Relaxed structures from a DFT study of SiH3(NMe2) adsorbed on bare β-Si3N4(0001)

They can include metastable forms and reference structures, such as a clean host or a free molecule. Learned potentials proposed many of the starting structures, and made any amorphous part.

A slab (C2H27N61Si46), relaxed in r2SCAN+rVV10 with the first 60 atoms held:
136
Lattice="13.1581 0 0 -6.5791 11.3953 0 0 0 28" pbc="T T F"
H 10.907 0.976 5
H 6.859 1.361 5
H 1.971 1.461 5
H 4.328 4.775 5
H 0.28 5.159 5
H 8.55 5.26 5
H -2.251 8.573 5
H 6.859 8.957 5
H 1.971 9.058 5
H 4.546 1.866 5.36
H -0.657 2.727 5.36
H 9.268 3.005 5.359
H -2.033 5.664 5.36
H 5.922 6.525 5.36
H 2.689 6.803 5.359
H 4.546 9.463 5.36
H -0.657 10.323 5.36
H -3.89 10.602 5.359
N 8.772 0 6.197
Si 10.487 0.212 6.197
Si 7.731 1.379 6.197
Si 1.52 2.207 6.197
N -0.203 2.392 6.197
N 4.609 2.426 6.197
N 8.752 2.779 6.197
N 2.193 3.798 6.197
Si 3.908 4.011 6.197
Si 1.152 5.177 6.197
Si 8.099 6.006 6.197
N -1.97 6.225 6.197
N 6.376 6.191 6.197
N 2.173 6.577 6.197
N -4.386 7.597 6.197
Si -2.672 7.809 6.197
Si 7.731 8.975 6.197
Si 1.52 9.804 6.197
N -0.203 9.989 6.197
N 4.609 10.023 6.197
N -4.406 10.375 6.197
N 4.386 0 7.649
N 10.985 1.02 7.649
N 1.97 1.372 7.649
N 6.782 1.406 7.649
Si 5.059 1.591 7.649
Si -1.152 2.42 7.649
Si 9.251 3.586 7.649
N -2.193 3.799 7.649
N 4.406 4.818 7.649
N 0.203 5.205 7.649
N 8.549 5.171 7.649
Si -1.52 5.389 7.649
Si 5.427 6.218 7.649
Si 2.672 7.384 7.649
N 4.386 7.597 7.649
N -2.173 8.617 7.649
N 1.97 8.969 7.649
N 6.782 9.003 7.649
Si 5.059 9.188 7.649
Si -1.152 10.017 7.649
Si -3.908 11.183 7.649
N 8.772 0.01 9.118
Si 10.499 0.208 9.105
Si 7.747 1.409 9.071
Si 1.493 2.205 9.07
N -0.228 2.363 9.11
N 4.656 2.421 9.112
N 8.746 2.82 9.114
N 2.194 3.801 9.121
Si 3.923 3.982 9.071
Si 1.164 5.202 9.073
Si 8.069 6.008 9.069
N -1.931 6.216 9.11
N 6.343 6.161 9.115
N 2.158 6.618 9.113
N 8.758 7.598 9.128
Si -2.667 7.785 9.069
Si 7.737 9.014 9.116
Si 1.494 9.815 9.065
N -0.227 9.954 9.108
N 4.628 10.018 9.106
N -4.422 10.419 9.109
N 6.814 1.335 10.538
N 2.048 1.44 10.531
N 4.33 4.827 10.546
N 8.593 5.231 10.54
N -2.263 8.634 10.526
N 2.034 9.044 10.537
Si 5.069 9.159 10.547
N 4.399 0.001 10.574
N 10.956 0.992 10.577
Si 5.085 1.573 10.629
Si -1.163 2.404 10.635
Si 9.256 3.609 10.638
N -2.186 3.798 10.597
N 0.24 5.139 10.551
Si -1.502 5.386 10.639
Si 5.412 6.199 10.631
Si 2.651 7.412 10.627
N 4.378 7.592 10.604
N 6.79 8.973 10.596
Si -1.177 9.997 10.626
Si -3.893 11.185 10.633
Si 7.95 1.451 11.788
Si 1.367 2.362 11.771
Si 3.889 3.767 11.79
Si 1.386 5.266 11.79
Si 7.931 6.187 11.77
Si -2.742 7.591 11.769
Si 1.316 9.986 11.754
N -0.209 2.408 12.028
N 4.655 2.387 12.043
N 8.77 2.806 12.033
N -1.953 6.217 12.026
N 6.344 6.19 12.035
N 2.187 6.631 12.046
Si 7.804 9.12 12.02
N -0.258 9.948 12.031
N 4.591 10.002 12.006
N -4.399 10.427 12.01
Si 10.519 0.22 12.058
N -4.397 7.616 12.248
N 2.174 11.387 12.237
N 2.215 3.807 12.26
H 10.993 0.931 13.247
Si 4.94 9.15 13.44
H 4.577 7.731 13.472
N 6.772 9.219 13.644
H -6.458 11.359 13.605
H 6.889 7.191 14.256
C -6.091 10.569 14.259
H -5.016 10.683 14.368
C 7.146 8.171 14.648
H 4.425 9.885 14.617
H 8.212 8.23 14.858
H 6.564 10.62 15.225
H 6.589 8.357 15.569

A slab (C2H27N61Si46), relaxed in r2SCAN+rVV10 with the first 60 atoms held:
136
Lattice="13.1581 0 0 -6.5791 11.3953 0 0 0 28" pbc="T T F"
H 10.907 0.976 5
H 6.859 1.361 5
H 1.971 1.461 5
H 4.328 4.775 5
H 0.28 5.159 5
H 8.55 5.26 5
H -2.251 8.573 5
H 6.859 8.957 5
H 1.971 9.058 5
H 4.546 1.866 5.36
H -0.657 2.727 5.36
H 9.268 3.005 5.359
H -2.033 5.664 5.36
H 5.922 6.525 5.36
H 2.689 6.803 5.359
H 4.546 9.463 5.36
H -0.657 10.323 5.36
H -3.89 10.602 5.359
N 8.772 0 6.197
Si 10.487 0.212 6.197
Si 7.731 1.379 6.197
Si 1.52 2.207 6.197
N -0.203 2.392 6.197
N 4.609 2.426 6.197
N 8.752 2.779 6.197
N 2.193 3.798 6.197
Si 3.908 4.011 6.197
Si 1.152 5.177 6.197
Si 8.099 6.006 6.197
N -1.97 6.225 6.197
N 6.376 6.191 6.197
N 2.173 6.577 6.197
N -4.386 7.597 6.197
Si -2.672 7.809 6.197
Si 7.731 8.975 6.197
Si 1.52 9.804 6.197
N -0.203 9.989 6.197
N 4.609 10.023 6.197
N -4.406 10.375 6.197
N 4.386 0 7.649
N 10.985 1.02 7.649
N 1.97 1.372 7.649
N 6.782 1.406 7.649
Si 5.059 1.591 7.649
Si -1.152 2.42 7.649
Si 9.251 3.586 7.649
N -2.193 3.799 7.649
N 4.406 4.818 7.649
N 0.203 5.205 7.649
N 8.549 5.171 7.649
Si -1.52 5.389 7.649
Si 5.427 6.218 7.649
Si 2.672 7.384 7.649
N 4.386 7.597 7.649
N -2.173 8.617 7.649
N 1.97 8.969 7.649
N 6.782 9.003 7.649
Si 5.059 9.188 7.649
Si -1.152 10.017 7.649
Si -3.908 11.183 7.649
Si 10.505 0.183 9.071
Si 7.752 1.396 9.065
Si 1.487 2.208 9.071
N -0.231 2.353 9.112
N 4.652 2.418 9.113
N 8.733 2.816 9.108
N 2.195 3.796 9.121
Si 3.922 3.988 9.073
Si 1.163 5.201 9.07
Si 8.075 6.015 9.069
N -1.924 6.217 9.109
N 6.349 6.161 9.11
N 2.161 6.612 9.11
N -4.378 7.609 9.128
Si -2.641 7.785 9.116
Si 7.747 9 9.069
Si 1.51 9.796 9.105
N -0.217 9.975 9.106
N 4.648 10.008 9.114
N -4.415 10.418 9.115
N 2.201 11.39 9.118
N 10.907 1.028 10.539
N 6.816 1.314 10.537
N 2.015 1.433 10.546
N 0.223 5.103 10.531
N 8.609 5.24 10.526
N 6.812 8.934 10.54
Si -1.182 10.022 10.547
N 4.386 0.01 10.604
Si 5.093 1.595 10.628
Si -1.181 2.407 10.629
Si 9.246 3.617 10.626
N 10.959 3.787 10.574
N 4.33 4.819 10.551
Si -1.525 5.376 10.633
Si 5.415 6.205 10.639
Si 2.663 7.402 10.635
N 4.382 7.591 10.596
N -2.204 8.625 10.596
N 1.96 9.007 10.576
Si 5.076 9.172 10.638
Si -3.917 11.206 10.631
Si 7.99 1.464 11.754
Si 1.317 2.346 11.79
Si 3.867 3.763 11.79
Si 1.362 5.232 11.771
Si 7.944 6.176 11.769
Si -5.187 9.03 11.77
Si 3.86 11.381 11.788
N -0.261 2.372 12.043
N 4.649 2.387 12.046
N 8.744 2.846 12.031
N -1.929 6.194 12.01
N 6.36 6.179 12.026
N 2.19 6.574 12.029
Si -2.583 7.674 12.02
N -0.213 10.015 12.006
N 4.623 9.994 12.033
N -4.39 10.402 12.035
Si 1.51 9.772 12.057
N 8.774 0.021 12.236
N -4.365 7.596 12.248
N 2.189 3.775 12.26
H 1.889 9.006 13.247
Si -1.125 10.138 13.44
H -2.171 11.164 13.473
H -0.096 7.509 13.614
N -1.984 8.518 13.645
C -0.966 7.587 14.264
H -3.799 9.435 14.251
H -1.405 6.599 14.37
C -3.079 8.724 14.647
H -0.23 10.215 14.618
H -3.563 7.772 14.86
H -0.674 7.997 15.231
H -2.64 9.117 15.567

A slab (C2H27N61Si46), relaxed in r2SCAN+rVV10 with the first 60 atoms held:
136
Lattice="13.1581 0 0 -6.5791 11.3953 0 0 0 28" pbc="T T F"
H 10.907 0.976 5
H 6.859 1.361 5
H 1.971 1.461 5
H 4.328 4.775 5
H 0.28 5.159 5
H 8.55 5.26 5
H -2.251 8.573 5
H 6.859 8.957 5
H 1.971 9.058 5
H 4.546 1.866 5.36
H -0.657 2.727 5.36
H 9.268 3.005 5.359
H -2.033 5.664 5.36
H 5.922 6.525 5.36
H 2.689 6.803 5.359
H 4.546 9.463 5.36
H -0.657 10.323 5.36
H -3.89 10.602 5.359
N 8.772 0 6.197
Si 10.487 0.212 6.197
Si 7.731 1.379 6.197
Si 1.52 2.207 6.197
N -0.203 2.392 6.197
N 4.609 2.426 6.197
N 8.752 2.779 6.197
N 2.193 3.798 6.197
Si 3.908 4.011 6.197
Si 1.152 5.177 6.197
Si 8.099 6.006 6.197
N -1.97 6.225 6.197
N 6.376 6.191 6.197
N 2.173 6.577 6.197
N -4.386 7.597 6.197
Si -2.672 7.809 6.197
Si 7.731 8.975 6.197
Si 1.52 9.804 6.197
N -0.203 9.989 6.197
N 4.609 10.023 6.197
N -4.406 10.375 6.197
N 4.386 0 7.649
N 10.985 1.02 7.649
N 1.97 1.372 7.649
N 6.782 1.406 7.649
Si 5.059 1.591 7.649
Si -1.152 2.42 7.649
Si 9.251 3.586 7.649
N -2.193 3.799 7.649
N 4.406 4.818 7.649
N 0.203 5.205 7.649
N 8.549 5.171 7.649
Si -1.52 5.389 7.649
Si 5.427 6.218 7.649
Si 2.672 7.384 7.649
N 4.386 7.597 7.649
N -2.173 8.617 7.649
N 1.97 8.969 7.649
N 6.782 9.003 7.649
Si 5.059 9.188 7.649
Si -1.152 10.017 7.649
Si -3.908 11.183 7.649
N 8.771 0.005 9.111
Si 10.499 0.204 9.094
Si 7.746 1.405 9.067
Si 1.495 2.204 9.071
N -0.224 2.365 9.103
N 4.646 2.419 9.109
N 8.742 2.815 9.106
N 2.193 3.799 9.117
Si 3.919 3.984 9.068
Si 1.172 5.206 9.071
Si 8.07 6.008 9.065
N -1.923 6.221 9.109
N 6.343 6.164 9.11
N 2.171 6.624 9.121
N 8.76 7.595 9.121
Si -2.668 7.783 9.068
Si 7.734 9.005 9.117
Si 1.494 9.812 9.069
N -0.229 9.948 9.114
N 4.649 10.02 9.135
N -4.429 10.417 9.111
N 10.908 1.056 10.531
N 6.795 1.334 10.525
N 2.038 1.434 10.538
N 4.313 4.842 10.536
N 0.248 5.139 10.542
N 8.624 5.224 10.516
N -2.27 8.624 10.533
N 2.05 9.055 10.549
Si 5.065 1.569 10.623
Si -1.163 2.425 10.615
Si 9.265 3.601 10.619
N -2.183 3.811 10.584
Si -1.487 5.389 10.633
Si 5.416 6.201 10.628
Si 2.667 7.419 10.646
N 6.812 8.925 10.608
Si 5.101 9.191 10.621
Si -1.187 9.991 10.63
Si -3.913 11.175 10.642
N -2.196 11.388 10.584
N 4.394 7.618 10.665
Si 7.913 1.465 11.781
Si 1.357 2.369 11.771
Si 3.884 3.777 11.783
Si 1.382 5.271 11.792
Si 7.949 6.14 11.759
Si -2.713 7.561 11.773
Si 1.301 9.976 11.76
Si 10.448 0.288 11.99
N -0.221 2.431 12.011
N 4.652 2.396 12.033
N 8.767 2.8 12.017
N 6.367 6.085 11.999
N -1.899 6.207 12.039
Si 7.84 9.046 12.017
N -0.272 9.931 12.038
N 4.738 10.17 12.045
N -4.431 10.407 12.017
N 2.182 6.634 12.056
N 8.718 0 12.214
N 2.212 3.81 12.258
N 8.792 7.557 12.257
H 10.905 1.003 13.199
H -0.081 0.248 13.538
H 5.315 7.619 13.504
Si 5.657 10.444 13.48
N 6.863 9.088 13.641
C 6.119 7.901 14.177
H 6.794 7.057 14.278
H -4.711 10.328 14.338
C -5.303 9.492 14.699
H 4.835 10.306 14.705
H -4.656 8.64 14.906
H 5.724 8.178 15.156
H 7.308 9.757 15.607
